Relaxed crystal structures

TaNb4Ga3 (I4/mcm), relaxed in r2SCAN:
{"group": "I4/mcm", "cell": {"a": 10.273, "c": 5.099}, "sites": [["Ta", "4b", 0, 0.5, 0.25], ["Nb", "16k", 0.0763, 0.2218, 0], ["Ga", "4a", 0, 0, 0.25], ["Ga", "8h", 0.1646, 0.6646, 0]]}

Ta5Ga2Si (I4/mcm), relaxed in revTPSS:
{"group": "I4/mcm", "cell": {"a": 6.584, "c": 11.878}, "sites": [["Ta", "4c", 0, 0, 0], ["Ta", "16l", 0.1643, 0.6643, 0.1545], ["Ga", "8h", 0.3678, 0.8678, 0], ["Si", "4a", 0, 0, 0.25]]}

Ta5Ga2Si (I4/mcm), relaxed in revTPSS:
{"group": "I4/mcm", "cell": {"a": 10.094, "c": 5.03}, "sites": [["Ta", "4b", 0, 0.5, 0.25], ["Ta", "16k", 0.0749, 0.2172, 0], ["Si", "4a", 0, 0, 0.25], ["Ga", "8h", 0.1658, 0.6658, 0]]}

TaCuGa (Cmcm), relaxed in r2SCAN:
{"group": "Cmcm", "cell": {"a": 5.045, "b": 8.499, "c": 7.931}, "sites": [["Ta", "8f", 0, 0.3341, 0.0662], ["Cu", "4a", 0, 0, 0], ["Cu", "4c", 0, 0.8308, 0.25], ["Ga", "8g", 0.256, 0.0864, 0.25]]}

TaRh5Ga4 (P4/mmm), relaxed in r2SCAN:
{"group": "P4/mmm", "cell": {"a": 2.94, "c": 16.09}, "sites": [["Ta", "1a", 0, 0, 0], ["Rh", "1d", 0.5, 0.5, 0.5], ["Rh", "2h", 0.5, 0.5, 0.118], ["Rh", "2h", 0.5, 0.5, 0.3106], ["Ga", "2g", 0, 0, 0.2113], ["Ga", "2g", 0, 0, 0.4043]]}

TaRh5Ga4 (R-3m), relaxed in r2SCAN:
{"group": "R-3m", "cell": {"a": 4.319, "c": 26.182}, "sites": [["Ta", "3a", 0, 0, 0], ["Rh", "6c", 0, 0, 0.1015], ["Ga", "6c", 0, 0, 0.2], ["Rh", "6c", 0, 0, 0.2991], ["Ga", "6c", 0, 0, 0.4006], ["Rh", "3b", 0, 0, 0.5]]}

TaGa2 (P63/mmc), relaxed in r2SCAN:
{"group": "P6_3/mmc", "cell": {"a": 5.06, "c": 8.304}, "sites": [["Ta", "4f", "1/3", "2/3", 0.0598], ["Ga", "2a", 0, 0, 0], ["Ga", "6h", 0.8279, 0.6558, 0.25]]}
